Relaxed crystal structures

Mn2Pd5In (Pbam), relaxed in r2SCAN:
{"group": "Pbam", "cell": {"a": 5.529, "b": 10.952, "c": 4.093}, "sites": [["Mn", "4g", 0.1977, 0.1375, 0], ["Pd", "2b", 0, 0, 0.5], ["Pd", "4g", 0.2145, 0.3821, 0], ["Pd", "4h", 0.0523, 0.7473, 0.5], ["In", "2d", 0, 0.5, 0.5]]}

MnPd4In (P21/m), relaxed in r2SCAN:
{"group": "P2_1/m", "cell": {"a": 5.566, "b": 4.102, "c": 8.252, "beta": 89.47}, "sites": [["Mn", "2e", 0.3479, 0.25, 0.0917], ["In", "2e", 0.8343, 0.25, 0.3984], ["Pd", "2e", 0.8541, 0.25, 0.0706], ["Pd", "2e", 0.3481, 0.25, 0.4198], ["Pd", "2e", 0.9132, 0.25, 0.7409], ["Pd", "2e", 0.421, 0.25, 0.7697]]}

MnPd4In (Cmcm), relaxed in r2SCAN:
{"group": "Cmcm", "cell": {"a": 4.073, "b": 12.171, "c": 7.586}, "sites": [["Mn", "4c", 0, 0.1548, 0.25], ["In", "4c", 0, 0.8383, 0.25], ["Pd", "8f", 0, 0.6687, 0.0027], ["Pd", "4c", 0, 0.502, 0.25], ["Pd", "4a", 0, 0, 0]]}

MnPd4In (P2/m), relaxed in r2SCAN:
{"group": "P2/m", "cell": {"a": 8.161, "b": 3.788, "c": 6.412, "beta": 108.44}, "sites": [["Mn", "2m", 0.3343, 0, 0.3188], ["In", "2m", 0.8238, 0, 0.3146], ["Pd", "1a", 0, 0, 0], ["Pd", "1d", 0.5, 0, 0], ["Pd", "2n", 0.2525, 0.5, 0.0098], ["Pd", "2n", 0.0894, 0.5, 0.3389], ["Pd", "2n", 0.58, 0.5, 0.3401]]}

MnPd4In (Cmcm), relaxed in r2SCAN:
{"group": "Cmcm", "cell": {"a": 4.074, "b": 12.149, "c": 15.196}, "sites": [["Mn", "8f", 0, 0.1545, 0.1254], ["In", "8f", 0, 0.8379, 0.1245], ["Pd", "8f", 0, 0.6685, 0.0012], ["Pd", "4c", 0, 0.6658, 0.25], ["Pd", "4c", 0, 0.3271, 0.25], ["Pd", "8f", 0, 0.5018, 0.1251], ["Pd", "4a", 0, 0, 0], ["Pd", "4c", 0, 0.0014, 0.25]]}

Mn4Pd9In3 (I4/mmm), relaxed in r2SCAN:
{"group": "I4/mmm", "cell": {"a": 8.327, "c": 7.338}, "sites": [["Mn", "8h", 0.2354, 0.2354, 0], ["In", "2b", 0, 0, 0.5], ["In", "4c", 0, 0.5, 0], ["Pd", "2a", 0, 0, 0], ["Pd", "16n", 0, 0.2489, 0.259]]}

Mn4Pd9In3 (I4/mmm), relaxed in r2SCAN:
{"group": "I4/mmm", "cell": {"a": 5.87, "c": 14.675}, "sites": [["Pd", "2a", 0, 0, 0], ["In", "2b", 0, 0, 0.5], ["In", "4d", 0, 0.5, 0.25], ["Mn", "4c", 0, 0.5, 0], ["Mn", "4e", 0, 0, 0.2516], ["Pd", "16m", 0.2487, 0.2487, 0.1257]]}
